Relaxed structures: amorphous La0.8Si0.2O1.37N0.15 on GaN

The learned potential PET-MAD made the insulator by melting and quenching. DFT then relaxed each cell, the stacks only partly.

A cell of the glass alone (La32N6O55Si8), relaxed in r2SCAN:
101
Lattice="11.4329 0.1612 -0.1444 0.1612 12.0397 0.2584 -0.1444 0.2584 12.0166" pbc="T T T"
O 7.916 0.697 0.11
N 7.749 3.438 0.188
O 1.074 6.951 0.178
O 11.141 0.338 0.279
Si 0.382 5.629 0.843
La 3.311 6.735 1.144
O 1.707 4.689 1.302
La 8.868 10.717 1.277
O 5.213 1.541 1.4
La 8.991 5.187 1.374
O 4.713 4.9 1.504
La 5.402 9.665 1.684
O 2.03 0.737 1.962
La 3.355 2.881 2.051
O 11.063 6.347 2.054
La 0.347 8.56 2.233
La 11.188 1.723 2.26
La 7.12 2.282 2.476
O 9.73 9.024 2.742
O 9.014 0.626 2.754
O 4.914 7.568 2.84
O 10.37 3.728 2.936
O 2.081 7.181 3.03
O 7.099 10.171 2.995
O 7.57 4.487 3.149
O 5.083 3.062 3.687
La 5.479 5.415 3.717
O 4.144 10.288 3.807
O 1.976 2.842 3.939
La 1.198 5.075 3.961
Si 9.128 0.508 4.401
La 8.364 8.698 4.447
La 2.347 11.766 4.373
N 1.284 9.527 4.482
N 10.792 0.734 4.735
La 3.347 8.217 4.727
O 8.173 1.805 4.899
La 9.194 4.241 4.915
O 3.418 5.414 4.855
O 8.6 11.196 5.24
La 5.825 11.243 5.405
O 8.328 6.359 5.515
N 3.776 0.468 5.603
La 3.745 2.831 5.651
O 11.28 5.117 5.678
O 10.365 8.86 5.837
Si 0.513 9.204 5.94
Si 11.217 0.333 6.333
O 6.864 9.075 6.293
O 1.339 8.011 6.769
O 5.82 3.501 6.893
O 0.499 10.623 6.887
O 1.072 1.035 6.973
O 4.565 9.904 7.017
La 7.643 2.005 7.339
La 10.414 6.88 7.3
O 9.959 0.534 7.382
O 9.205 3.847 7.354
La 6.844 5.743 7.404
N 4.993 7.237 7.403
La 0.31 3.27 7.521
Si 5.694 8.782 7.478
La 8.796 10.409 7.611
O 6.958 11.948 7.613
O 2.652 3.813 7.694
La 2.828 6.408 8.133
La 3.067 11.538 8.051
O 4.256 0.92 8.818
O 0.508 5.441 8.822
O 8.598 6.471 8.759
O 6.613 9.18 8.818
O 10.148 8.741 8.852
La 4.511 3.188 9.018
O 6.478 4.588 9.46
O 11.251 2.872 9.611
O 8.163 2.221 9.845
O 2.605 8.09 9.837
O 8.652 11.107 9.836
La 9.119 4.539 9.928
O 4.123 10.224 9.938
La 6.207 11.388 10.027
La 10.169 0.641 10.068
O 3.512 5.106 10.2
O 0.958 11.308 10.183
La 0.423 8.982 10.432
La 8.315 8.527 10.549
La 1.336 4.187 10.695
Si 3.598 8.973 10.789
O 5.78 1.992 10.883
Si 7.405 2.289 11.312
La 5.75 5.569 11.367
O 4.697 8.015 11.538
O 3.218 2.192 11.555
N 10.703 5.133 11.71
O 7.726 6.655 11.754
Si 4.625 1.421 11.922
O 10.266 9.526 11.949
O 7.023 10.005 12.016
O 2.668 9.53 12.103
O 4.615 11.872 12.1
La 2.057 11.969 12.098

A cell of the glass alone (La32N6O55Si8), relaxed in r2SCAN:
101
Lattice="11.9739 0.1061 -0.1323 0.1061 11.6143 -0.0458 -0.1323 -0.0458 11.9945" pbc="T T T"
O 8.632 9.144 -0.125
O 7.298 5.438 0.111
Si 0.135 0.327 0.647
O 6.52 1.875 0.748
La 11.137 8.56 0.684
N 1.172 10.529 0.668
La 8.242 11.403 0.693
O 3.902 1.016 0.793
O 2.568 4.47 0.818
La 5.164 4.726 0.958
O 10.691 11.667 0.98
O 11.403 5.835 1.209
O 4.928 7.003 1.397
La 7.27 7.668 1.402
O 2.609 8.571 1.525
O 0.784 1.505 1.654
O 9.066 3.182 1.751
O 6.771 9.926 1.854
Si 1.632 9.772 2.117
O 9.501 7.765 2.286
La 10.65 1.743 2.834
La 1.344 4.917 2.799
La 9.759 5.189 2.816
O 7.29 5.588 2.946
O 0.33 9.135 2.928
O 4.862 3.481 3
O 8.421 0.431 3.101
La 3.422 1.386 3.247
La 7.002 2.486 3.214
O 2.549 10.569 3.213
La 4.015 8.091 3.414
O 11.438 3.787 3.672
N 2.886 6.283 4.123
O 6.533 7.869 4.118
La 7.022 10.497 4.053
O 2.284 3.372 4.239
N 5.5 0.744 4.313
La 10.415 8.467 4.257
Si 7.201 6.363 4.37
O 11.49 0.927 4.922
O 8.405 2.957 4.89
O 11.57 6.583 4.945
O 8.73 6.608 4.951
La 4.218 4.481 5.075
O 2.625 1.025 5.443
O 6.354 5.577 5.484
N 9.016 9.932 5.611
La 1.539 10.749 5.559
O 2.982 8.796 5.757
La 9.197 0.962 5.892
La 0.795 2.591 5.901
La 1.641 6.965 5.993
O 11.718 9.616 6.441
La 4.846 0.851 6.615
O 5.199 3.247 6.828
La 7.477 7.991 6.95
Si 10.12 9.759 6.922
La 10.422 5.862 7.026
La 7.52 3.702 7.095
O 7.196 1.147 7.33
O 5.955 10.138 7.331
O 9.74 2.645 7.372
O 2.628 5.074 7.392
O 9.89 8.243 7.515
O 0.193 4.057 7.674
O 2.93 10.988 7.685
O 8.306 5.885 7.864
O 9.887 11.056 7.913
O 0.734 0.93 8.038
La 4.122 8.862 7.952
O 5.659 7.195 8.114
O 3.198 1.937 8.303
Si 1.291 5.04 8.395
N 0.509 6.554 8.4
Si 2.243 0.653 8.59
La 4.33 3.928 8.98
La 7.422 11.275 8.969
La 10.617 1.565 9.205
O 7.884 8.827 9.34
O 6.748 3.951 9.392
La 0.518 8.727 9.362
O 1.679 4.464 9.899
La 6.903 6.219 9.861
N 2.902 8.698 10.072
O 2.372 0.358 10.189
O 10.489 9.41 10.333
O 10.128 3.605 10.421
Si 9.09 8.59 10.401
O 8.511 0.954 10.582
O 9.43 7.005 10.623
O 4.594 5.631 10.654
La 11.307 5.473 10.883
O 5.517 0.06 10.973
O 4.506 2.696 11.108
O 0.014 1.08 11.229
O 0.489 7.417 11.312
La 8.112 3.217 11.392
La 2.838 6.834 11.549
La 2.022 2.467 11.579
La 3.354 10.375 11.57
Si 5.083 1.361 11.86

A cell of the glass alone (La32N6O55Si8), relaxed in r2SCAN:
101
Lattice="12.1348 -0.0333 0.2322 -0.0333 11.8415 0.131 0.2322 0.131 12.1287" pbc="T T T"
O 1.388 1.345 0.174
O 11.963 6.069 0.435
La 0.681 9.948 0.522
La 0.537 3.702 0.672
N 7.606 7.357 0.701
La 5.019 8.985 0.836
O 2.271 6.859 1.144
Si 0.672 6.714 1.505
O 4.32 0.515 1.634
O 2.904 3.811 1.7
La 6.574 0.413 1.86
O 4.921 6.674 1.853
La 9.833 7.974 1.942
O 10.997 3.018 2.146
N 0.078 8.167 2.087
La 6.879 5.934 2.442
O 0.572 5.431 2.523
La 10.634 0.777 2.644
O 0.551 11.18 2.584
O 3.733 9.476 2.923
O 9.883 10.032 2.913
O 6.32 9.927 3.001
La 2.78 0.144 3.286
Si 2.696 3.357 3.26
N 8.297 0.792 3.373
O 1.321 2.457 3.424
La 3.259 6.847 3.526
O 3.859 2.377 3.854
O 8.5 6.972 4.009
Si 4.994 9.724 3.988
La 11.634 4.064 4.338
O 2.605 4.634 4.293
O 5.504 5.39 4.438
La 12.085 9.396 4.422
La 8.304 10.376 4.661
O 10.777 1.701 4.785
O 5.017 8.266 4.806
O 9.249 4.578 4.954
Si 9.441 6.204 5.123
O 1.831 8.022 5.099
N 4.702 11.005 5.053
O 11.031 6.497 5.166
La 8.401 2.115 5.282
O 1.398 11.074 5.36
O 10.206 9.655 5.791
La 4.311 3.641 5.886
La 0.467 1.316 5.954
La 6.423 6.694 6.056
O 8.129 0.115 6.264
La 3.087 9.687 6.366
O 6.237 2.289 6.578
O 8.811 6.572 6.6
O 11.963 3.762 6.759
La 1.036 6.664 6.803
O 7.216 9.137 6.861
O 2.577 1.945 7.249
La 5.965 11.892 7.167
O 2.679 4.952 7.326
O 5.606 4.854 7.451
La 9.551 8.771 7.778
La 10.07 4.921 7.963
O 2.805 7.813 8.004
O 11.728 0.902 8.195
O 11.825 8.317 8.181
O 5.974 7.373 8.341
Si 6.465 8.915 8.297
N 2.581 11.095 8.316
Si 2.975 0.86 8.431
O 5.22 9.918 8.397
O 8.796 3.215 8.736
La 1.284 3.633 8.689
La 0.236 10.541 8.844
La 4.09 5.944 8.855
O 4.488 1.242 8.95
La 6.441 3.058 9.014
O 12.079 5.481 9.006
O 7.368 0.682 9.353
O 9.966 10.579 9.395
La 9.871 1.19 9.497
O 9.486 6.706 9.518
O 7.559 8.988 9.501
O 2.039 1.375 9.778
La 3.419 9.24 9.915
O 2.648 4.733 10.455
O 5.859 4.913 10.501
La 11.672 7.241 10.503
O 1.152 9.042 10.464
La 7.324 6.735 10.603
Si 0.807 1.32 10.913
O 12.017 2.594 10.855
Si 7.111 0.55 10.974
O 4.77 7.6 11.09
O 12.055 11.764 11.215
La 8.795 9.971 11.309
O 6.264 1.88 11.433
O 8.68 0.581 11.592
La 4.03 0.782 11.603
N 6.38 11.029 11.855
O 10.709 8.982 12.044
O 3.274 10.404 11.974
La 4.042 5.502 12.174

A cell of the glass alone (La32N6O55Si8), relaxed in r2SCAN:
101
Lattice="12.5347 -0.2339 -0.079 -0.2339 11.6839 0.2085 -0.079 0.2085 11.3871" pbc="T T T"
O 9.713 0.511 0.278
O 8.153 5.215 0.34
O 5.02 9.589 0.276
O 0.046 6.1 0.393
O 0.1 0.491 0.484
O 6.025 3.779 0.454
O 6.683 0.885 0.614
O 10.694 3.053 0.631
La 8.296 2.624 0.738
La 2.165 5.239 0.814
O 5.968 6.53 0.884
O 0.628 9.56 1.039
Si 11.954 10.423 1.055
La 8.375 7.673 1.183
O 3.277 0.407 1.638
La 3.213 9.641 1.607
O 1.3 3.033 1.66
La 4.9 2.114 2.041
O 10.635 7.931 2.056
La 11.498 1.557 2.185
O 3.856 4.33 2.398
N 11.208 10.553 2.569
La 7.012 11.056 2.62
La 0.308 8.004 3.024
Si 10.224 9.218 3.024
N 8.557 9.317 3.135
O 9.274 1.261 3.247
La 5.332 5.888 3.158
O 8.441 3.684 3.317
O 7.918 6.312 3.257
O 1.507 5.88 3.374
N 4.92 10.061 3.476
N 6.593 1.571 3.582
N 3.559 7.57 3.597
O 1.408 9.886 3.727
La 2.02 3.506 3.919
Si 8.122 2.154 3.986
O 3.75 2.109 4.214
Si 8.169 5.03 4.236
O 0.284 1.754 4.338
Si 4.59 8.693 4.415
Si 2.49 6.59 4.537
O 10.894 8.678 4.495
La 3.07 11.418 4.573
O 6.671 4.821 4.929
La 12.203 10.734 4.915
O 5.902 7.835 5.015
La 8.431 8.017 5.182
O 3.351 5.439 5.336
O 9.334 5.376 5.31
O 1.387 7.377 5.474
O 8.195 2.35 5.613
O 3.834 9.228 5.779
La 5.525 2.325 5.932
O 4.436 0.313 6.281
O 11.204 -0.027 6.419
La 12.297 2.141 6.589
O 0.537 4.543 6.573
O 8.058 9.805 6.636
O 1.373 11.052 6.596
La 11.72 6.407 6.888
La 8.912 0.396 6.961
La 5.733 6.136 6.991
La 5.677 10.162 7.098
O 7.865 6.807 7.305
La 2.237 8.746 7.462
O 10.28 2.393 7.603
O 3.588 2.899 7.614
O 6.271 3.943 7.623
La 8.683 4.161 7.55
O 6.687 0.536 7.862
La 2.315 4.991 7.936
O 11.102 8.482 7.915
La 2.968 0.458 8.113
O 3.813 6.915 8.099
O 10.519 5.337 8.487
O 0.917 6.898 8.496
La 11.785 10.645 8.569
O 3.963 10.065 8.669
O 0.501 1.526 8.793
La 8.713 8.476 8.769
O 6.478 9.062 9.138
O 1.24 9.966 9.307
N 9.446 11.37 9.357
La 4.988 3.312 9.517
La 10.732 1.976 9.864
O 8.777 3.272 9.878
O 5.961 5.745 9.874
O 4.094 1.239 10.113
La 4.655 7.969 10.19
O 2.784 4.077 10.347
La 5.974 11.342 10.339
La 0.315 8.188 10.512
O 9.603 7.515 10.686
La 10.364 5.374 10.8
Si 9.345 11.01 11.006
O 10.813 10.174 11.248
La 2.017 1.819 11.351
Si 6.479 5.476 11.389
O 2.56 7.752 11.493
O 8.067 10.13 11.495

A cell of the glass alone (La32N6O55Si8), relaxed in r2SCAN:
101
Lattice="12.1799 -0.1745 0.0685 -0.1745 11.5393 -0.1996 0.0685 -0.1996 12.2197" pbc="T T T"
O 6.532 1.705 0.17
O 3.737 11.087 0.16
La 8.801 2.419 0.314
La 8.849 9.24 0.345
O 1.226 8.916 0.444
La 4.193 8.781 0.56
La 0.789 3.139 0.66
O 10.668 4.05 0.67
O 5.071 4.235 0.718
N 2.419 5.322 0.813
Si 4.105 5.601 0.824
O 6.539 9.258 0.794
O 9.847 0.134 1.011
O 9.664 7.045 1.125
La 4.516 1.903 1.313
La 0.602 6.638 1.642
La 1.431 11.16 1.575
O 2.281 1.925 2.044
N 4.821 6.564 2.081
O 11.393 10.403 2.428
Si 10.557 0.136 2.48
O 8.155 3.23 2.572
Si 9.463 7.259 2.75
O 11.385 1.532 2.758
O 4.356 9.339 2.82
O 0.421 4.446 2.883
La 6.311 4.849 2.974
O 8.808 8.733 2.968
La 10.277 4.328 3.106
O 1.651 7.945 3.119
La 6.421 8.291 3.158
O 8.381 6.151 3.279
O 10.916 6.953 3.379
O 4.393 3.364 3.461
O 9.454 0.065 3.704
O 5.601 1.119 3.874
La 2.017 3.213 4.046
O 1.832 11.063 3.967
La 3.391 6.962 4.193
La 0.097 9.176 4.319
La 7.948 1.846 4.417
La 4.02 10.681 4.54
Si 4.98 2.419 4.673
O 5.952 6.32 4.948
O 9.82 3.25 5.029
O 6.313 9.712 5.021
La 11.142 1.257 5.334
O 6.212 3.28 5.312
O 2.584 5.07 5.383
La 8.534 10.088 5.508
O 3.783 1.921 5.631
O 3.452 8.663 5.752
O 0.788 2.578 6.018
O 9.738 8.199 6.041
N 0.272 7.412 6.05
N 11.822 10.721 6.158
O 8.969 0.845 6.307
La 7.59 5.748 6.585
La 0.363 5.066 6.663
Si 10.959 7.469 6.859
La 2.013 0.626 7.02
La 3.989 4.986 7.381
O 10.299 6.136 7.542
La 5.352 9.153 7.481
La 1.948 8.206 7.7
O 7.502 10.283 7.694
Si 11.593 10.309 7.779
O 7.222 7.511 7.879
O 3.424 10.556 7.879
O 11.325 8.62 8.064
N 1.807 5.78 8.154
O 4.315 7.087 8.236
O 6.375 4.86 8.361
O 10.155 10.844 8.382
La 8.508 0.858 8.617
N 0.628 11.027 8.74
O 2.614 1.762 8.919
La 8.935 8.762 8.927
O 6.476 1.187 9.619
O 3.837 4.035 9.636
La 6.136 6.768 9.916
Si 2.847 2.809 10.111
O 1.626 8.454 10.132
O 5.383 9.033 10.063
La 2.574 11.154 10.074
O 9.794 1.611 10.467
La 2.24 5.849 10.472
La 6.016 3.196 10.553
O 1.479 3.499 10.646
O 8.454 10.357 10.648
O 8.436 7.327 10.738
La 11.243 -0.139 10.854
La 6.236 10.944 11.01
O 11.242 9.006 11.209
O 3.676 1.982 11.256
O 8.045 4.131 11.32
Si 0.458 8.356 11.289
La 9.843 5.538 11.354
O 0.083 6.734 11.415
O 4.451 6.317 11.62
O 0.971 0.552 12.013

A cell of the glass alone (La32N6O55Si8), relaxed in r2SCAN:
101
Lattice="11.5776 -0.16 -0.1261 -0.16 11.9983 0.3101 -0.1261 0.3101 11.7902" pbc="T T T"
La 9.956 1.463 0.079
La 8.721 9.319 0.28
La 10.126 5.39 0.646
La 1.37 8.83 0.641
O 4.595 0.176 0.932
O 6.469 7.906 1.322
La 5.66 4.244 1.389
La 4.986 9.728 1.463
O 3.336 4.891 1.664
O 9.435 7.382 1.672
O 10.536 3.209 1.753
La 1.392 3.48 1.832
O 7.277 11.072 1.798
O 2.093 1.281 1.984
O 7.915 4.799 1.964
O 0.031 10.133 2.219
O 0.511 6.195 2.363
O 9.439 0.459 2.577
N 3.03 8.826 2.72
O 5.965 2.617 3.074
La 7.443 6.833 3.125
Si 8.207 11.218 3.112
La 4.239 0.838 3.17
La 8.59 2.964 3.219
La 10.81 8.247 3.281
La 3.259 6.547 3.385
O 8.908 9.767 3.409
O 5.418 5.599 3.527
La 0.252 11.976 3.494
Si 0.354 5.744 3.945
N 4.982 10.368 3.978
O 10.344 5.502 4.142
N 1.433 4.498 4.205
Si 3.442 9.629 4.176
O 7.375 11.54 4.502
O 2.324 10.845 4.593
O 3.175 2.52 4.754
O 1.049 7.017 4.752
O 0.655 1.873 4.911
Si 1.681 3.147 5.143
O 7.89 4.374 5.189
Si 5.905 11.114 5.218
La 5.294 3.7 5.275
O 10.939 10.965 5.336
O 5.243 0.439 5.355
O 7.633 7.534 5.412
O 3.449 8.522 5.43
O 8.483 1.953 5.536
O 10.543 8.151 5.671
La 8.853 9.648 5.989
La 1.069 9.409 6.243
La 10.428 0.864 6.33
La 9.496 6.063 6.329
Si 8.129 3.272 6.409
O 6.419 10.155 6.449
O 4.384 5.553 6.526
O 1.708 3.475 6.735
La 5.62 7.712 6.717
La 2.508 0.932 6.907
La 1.978 5.973 6.949
O 6.783 3.403 7.296
O 9.371 3.608 7.404
O 4.351 2.398 7.605
O -0.156 5.737 7.934
O 1.37 10.932 7.899
O 9.267 11.15 7.861
O 9.106 7.784 7.992
O 0.393 1.472 8.114
O 1.626 8.088 8.133
O 5.094 8.929 8.629
N 6.793 6.316 8.669
Si 4.853 1.453 8.836
La 4.878 4.568 8.77
O 3.754 0.244 8.853
O 6.371 0.898 8.913
La 6.975 10.652 8.933
O 2.661 5.117 9
La 0.451 3.587 9.201
Si 8.101 7.281 9.219
La 11.206 7.467 9.291
La 3.048 9.813 9.402
La 8.132 4.075 9.557
La 11.077 11.357 9.79
O 9.07 6.247 10.148
N 7.761 8.666 10.133
O 4.657 2.317 10.223
O 10.151 3.643 10.426
La 5.612 7.774 10.762
O 10.822 9.293 10.853
O 0.151 1.291 10.977
O 5.008 5.414 11.023
O 8.804 11.814 11.03
O 5.831 10.56 11.084
O 1.734 10.99 11.117
La 2.596 5.931 11.21
O 0.339 6.646 11.345
N 3.238 8.327 11.298
La 6.448 0.809 11.408
La 2.543 1.186 11.379
O 1.734 3.57 11.356
O 7.641 2.837 11.544

A periodic stack with two interfaces, and hydrogen caps where the channel is cut (Ga120H18La32N126O64Si8), relaxed in r2SCAN:
368
Lattice="9.5674 5.5237 0 -9.5674 5.5237 0 0 0 47.1064" pbc="T T T"
Ga 1.58 2.794 0.008
Ga -4.721 8.315 0.109
Ga -1.571 8.292 0.052
Ga 6.37 5.568 0.173
Ga 0.003 0.037 0.43
N -4.761 4.627 0.548
N 3.214 1.896 0.632
N -1.554 4.608 0.601
N 1.588 4.627 0.634
N 0.003 7.374 0.625
N 3.167 7.363 0.55
N -3.239 1.881 0.655
N -0.039 1.885 0.671
N 4.8 4.619 0.722
N 7.982 4.613 0.717
N -7.928 4.67 0.653
N -3.148 7.379 0.694
Ga -4.774 4.602 2.53
Ga -1.584 4.611 2.549
Ga 3.195 7.36 2.533
Ga 3.191 1.846 2.585
Ga -3.2 1.863 2.593
Ga -0.008 1.879 2.636
Ga -7.94 4.597 2.631
Ga 1.59 4.617 2.567
Ga 4.771 4.605 2.635
Ga -3.185 7.357 2.615
Ga 0.002 7.354 2.574
Ga -1.61 10.113 2.673
N 0 0 3.237
N -4.784 2.762 3.237
N -1.595 2.762 3.237
N 1.595 2.762 3.237
N 4.784 2.762 3.237
N -6.378 5.524 3.237
N -3.189 5.524 3.237
N 0 5.524 3.237
N 3.189 5.524 3.237
N 6.378 5.524 3.237
N -1.595 8.286 3.237
N 1.595 8.286 3.237
Ga 0 0 5.194
Ga -4.784 2.762 5.194
Ga -1.595 2.762 5.194
Ga 1.595 2.762 5.194
Ga 4.784 2.762 5.194
Ga -6.378 5.524 5.194
Ga -3.189 5.524 5.194
Ga 0 5.524 5.194
Ga 3.189 5.524 5.194
Ga 6.378 5.524 5.194
Ga -1.595 8.286 5.194
Ga 1.595 8.286 5.194
N -3.189 1.841 5.835
N 0 1.841 5.835
N 3.189 1.841 5.835
N -7.973 4.603 5.835
N -4.784 4.603 5.835
N -1.595 4.603 5.835
N 1.595 4.603 5.835
N 4.784 4.603 5.835
N 7.973 4.603 5.835
N -3.189 7.365 5.835
N 0 7.365 5.835
N 3.189 7.365 5.835
Ga -3.189 1.841 7.792
Ga 0 1.841 7.792
Ga 3.189 1.841 7.792
Ga -7.973 4.603 7.792
Ga -4.784 4.603 7.792
Ga -1.595 4.603 7.792
Ga 1.595 4.603 7.792
Ga 4.784 4.603 7.792
Ga 7.973 4.603 7.792
Ga -3.189 7.365 7.792
Ga 0 7.365 7.792
Ga 3.189 7.365 7.792
N 0 0 8.432
N -4.784 2.762 8.432
N -1.595 2.762 8.432
N 1.595 2.762 8.432
N 4.784 2.762 8.432
N -6.378 5.524 8.432
N -3.189 5.524 8.432
N 0 5.524 8.432
N 3.189 5.524 8.432
N 6.378 5.524 8.432
N -1.595 8.286 8.432
N 1.595 8.286 8.432
Ga 0 0 10.389
Ga -4.784 2.762 10.389
Ga -1.595 2.762 10.389
Ga 1.595 2.762 10.389
Ga 4.784 2.762 10.389
Ga -6.378 5.524 10.389
Ga -3.189 5.524 10.389
Ga 0 5.524 10.389
Ga 3.189 5.524 10.389
Ga 6.378 5.524 10.389
Ga -1.595 8.286 10.389
Ga 1.595 8.286 10.389
N -3.189 1.841 11.029
N 0 1.841 11.029
N 3.189 1.841 11.029
N -7.973 4.603 11.029
N -4.784 4.603 11.029
N -1.595 4.603 11.029
N 1.595 4.603 11.029
N 4.784 4.603 11.029
N 7.973 4.603 11.029
N -3.189 7.365 11.029
N 0 7.365 11.029
N 3.189 7.365 11.029
H -3.189 1.841 12.049
H 0 1.841 12.049
H 3.189 1.841 12.049
H -7.973 4.603 12.049
H -1.595 4.603 12.049
H 4.784 4.603 12.049
H -3.189 7.365 12.049
H 0 7.365 12.049
H 3.189 7.365 12.049
H -3.189 1.841 16.009
H 0 1.841 16.009
H 3.189 1.841 16.009
H -7.973 4.603 16.009
H -1.595 4.603 16.009
H 4.784 4.603 16.009
H -3.189 7.365 16.009
H 0 7.365 16.009
H 3.189 7.365 16.009
N -3.189 1.841 17.029
N 0 1.841 17.029
N 3.189 1.841 17.029
N -7.973 4.603 17.029
N -4.784 4.603 17.029
N -1.595 4.603 17.029
N 1.595 4.603 17.029
N 4.784 4.603 17.029
N 7.973 4.603 17.029
N -3.189 7.365 17.029
N 0 7.365 17.029
N 3.189 7.365 17.029
Ga 0 0 17.669
Ga -4.784 2.762 17.669
Ga -1.595 2.762 17.669
Ga 1.595 2.762 17.669
Ga 4.784 2.762 17.669
Ga -6.378 5.524 17.669
Ga -3.189 5.524 17.669
Ga 0 5.524 17.669
Ga 3.189 5.524 17.669
Ga 6.378 5.524 17.669
Ga -1.595 8.286 17.669
Ga 1.595 8.286 17.669
N 0 0 19.626
N -4.784 2.762 19.626
N -1.595 2.762 19.626
N 1.595 2.762 19.626
N 4.784 2.762 19.626
N -6.378 5.524 19.626
N -3.189 5.524 19.626
N 0 5.524 19.626
N 3.189 5.524 19.626
N 6.378 5.524 19.626
N -1.595 8.286 19.626
N 1.595 8.286 19.626
Ga -3.189 1.841 20.266
Ga 0 1.841 20.266
Ga 3.189 1.841 20.266
Ga -7.973 4.603 20.266
Ga -4.784 4.603 20.266
Ga -1.595 4.603 20.266
Ga 1.595 4.603 20.266
Ga 4.784 4.603 20.266
Ga 7.973 4.603 20.266
Ga -3.189 7.365 20.266
Ga 0 7.365 20.266
Ga 3.189 7.365 20.266
N -3.189 1.841 22.223
N 0 1.841 22.223
N 3.189 1.841 22.223
N -7.973 4.603 22.223
N -4.784 4.603 22.223
N -1.595 4.603 22.223
N 1.595 4.603 22.223
N 4.784 4.603 22.223
N 7.973 4.603 22.223
N -3.189 7.365 22.223
N 0 7.365 22.223
N 3.189 7.365 22.223
Ga 0 0 22.863
Ga -4.784 2.762 22.863
Ga -1.595 2.762 22.863
Ga 1.595 2.762 22.863
Ga 4.784 2.762 22.863
Ga -6.378 5.524 22.863
Ga -3.189 5.524 22.863
Ga 0 5.524 22.863
Ga 3.189 5.524 22.863
Ga 6.378 5.524 22.863
Ga -1.595 8.286 22.863
Ga 1.595 8.286 22.863
N 0 0 24.82
N -4.784 2.762 24.82
N -1.595 2.762 24.82
N 1.595 2.762 24.82
N 4.784 2.762 24.82
N -6.378 5.524 24.82
N -3.189 5.524 24.82
N 0 5.524 24.82
N 3.189 5.524 24.82
N 6.378 5.524 24.82
N -1.595 8.286 24.82
N 1.595 8.286 24.82
Ga -4.804 4.616 25.404
Ga -1.583 4.606 25.36
Ga 6.381 7.34 25.359
Ga 3.175 1.837 25.509
Ga 0 1.851 25.508
Ga -7.974 4.611 25.523
Ga 1.589 4.594 25.488
Ga 4.772 4.6 25.475
Ga 7.971 4.602 25.519
Ga -3.171 7.349 25.51
Ga 0.016 7.371 25.503
Ga 3.193 7.369 25.484
N -1.551 4.573 27.227
N 6.382 7.2 27.236
N -4.868 4.615 27.311
N 4.713 4.534 27.416
N 1.576 4.591 27.421
N 3.141 1.823 27.475
N -0.06 1.889 27.499
N -7.994 4.654 27.502
N -3.121 7.239 27.535
N 0.101 7.383 27.46
N 3.276 7.398 27.46
N -1.615 10.091 27.504
Ga -4.596 2.776 27.873
Ga -1.771 2.777 27.884
Ga -3.17 5.245 27.939
Ga -0.041 5.495 28.046
Ga -4.777 8.207 28.037
Ga 3.144 5.542 28.066
Ga 6.282 5.455 28.081
Ga -0.042 0.047 28.162
Ga 1.562 2.792 28.206
Ga -6.369 5.527 28.172
Ga -1.493 8.243 28.156
Ga 1.696 8.348 28.163
N -3.201 3.511 29.254
N -0.508 5.441 29.855
O 5.954 5.536 29.885
O 2.769 5.638 29.88
O -4.656 8.063 29.858
O -0.138 0.314 29.999
O -6.082 5.391 30.047
O -1.361 8.272 30.047
O 2.014 8.412 30
O 1.577 2.783 30.084
La -3.026 6.779 30.813
La -5.102 3.463 30.912
La -1.214 3.634 30.92
La 1.021 6.657 31.029
La 3.743 4.025 31.162
La 7.654 4.836 31.162
La -7.89 6.417 31.475
O -3.343 4.668 31.81
O 6.849 6.757 32.514
O -3.294 8.356 32.545
O -0.859 5.467 32.639
O 2.745 2.561 32.832
O 3.133 5.451 33.007
N 9.307 5.487 33.172
O -0.682 2.665 33.277
O -5.064 3.159 33.308
Si -1.414 1.166 33.546
La -1.237 7.62 33.875
La -2.606 4.102 33.979
La 1.08 4.32 34.102
O -6.153 5.554 34.133
La 4.713 6.357 34.364
La -4.957 7.736 34.414
Si -5.779 4.014 34.515
O 0.633 6.533 34.593
O -2.927 6.389 34.793
O 2.381 8.829 34.862
O 7.383 6.648 35.01
La -8.531 5.233 35.302
O 5.281 4.378 35.539
O -4.627 3.929 35.717
O -0.613 8.942 35.762
O -1.091 4.222 35.896
O 1.888 3.675 36.114
O 3.475 6.611 36.453
La 1.152 7.361 36.547
La 7.421 4.899 36.803
O -5.125 7.388 36.782
La -2.741 5.418 37.056
O -0.149 0.588 37.152
La 3.676 4.421 37.445
O 1.932 9.441 37.395
La 0.114 3.023 37.661
La 4.015 8.598 37.893
Si -5.574 6.82 38.211
O -7.18 6.815 38.399
O -2.347 7.226 38.383
O -4.839 5.381 38.541
O -3.483 2.08 38.666
O -1.637 4.343 38.823
O 5.943 4.934 38.781
O 0.292 7.181 39.001
O -1.083 9.43 39.046
O 1.805 4.303 39.068
La -8.561 5.027 39.16
O 3.82 6.395 39.21
Si -1.162 7.804 39.297
Si 5.419 6.323 39.425
O -5.099 7.806 39.451
N 0.003 1.79 40.139
O 2.758 8.907 40.182
La 2.348 2.686 40.606
La -2.186 3.049 40.579
La 1.85 6.243 40.609
La -3.684 6.251 40.636
O -1.728 7.678 40.864
O 5.935 6.401 40.963
La 7.366 4.572 41.101
O -4.466 3.922 41.452
Si 3.585 8.828 41.572
Si -0.014 1.197 41.747
O 0.034 10.549 41.71
O 2.439 4.429 42.233
O 3.653 7.3 42.152
O -2.055 4.893 42.459
O -4.792 6.9 42.496
O 0.68 6.92 42.54
N -1.469 1.605 42.564
N 1.34 1.694 42.678
O -6.674 4.139 42.798
O 6.44 4.041 43.238
La -1.323 6.821 43.508
La 6.096 6.891 43.669
La 3.269 2.945 43.887
La -0.274 3.424 43.859
La -4.509 4.958 43.883
La -8.296 5.136 43.967
La 2.333 6.881 44.113
Si 6.482 3.828 44.827
O 0.132 5.642 45.122
O 4.694 8.235 45.097
O -1.863 2.583 45.244
O -6.343 5.808 45.187
O 1.402 2.636 45.327
O 3.33 5.133 45.25
O -2.903 5.781 45.25
O -1.708 8.617 45.304
O 1.354 8.654 45.304
O 6.472 5.339 45.445
O -4.346 8.483 45.379
Ga -1.663 2.774 47.044
Ga 0.024 5.54 46.965
Ga -6.332 5.607 47.021
Ga -3.115 5.568 47.039
Ga 4.755 8.297 46.95
Ga 3.217 5.456 47.052
Ga 1.564 8.344 47.084
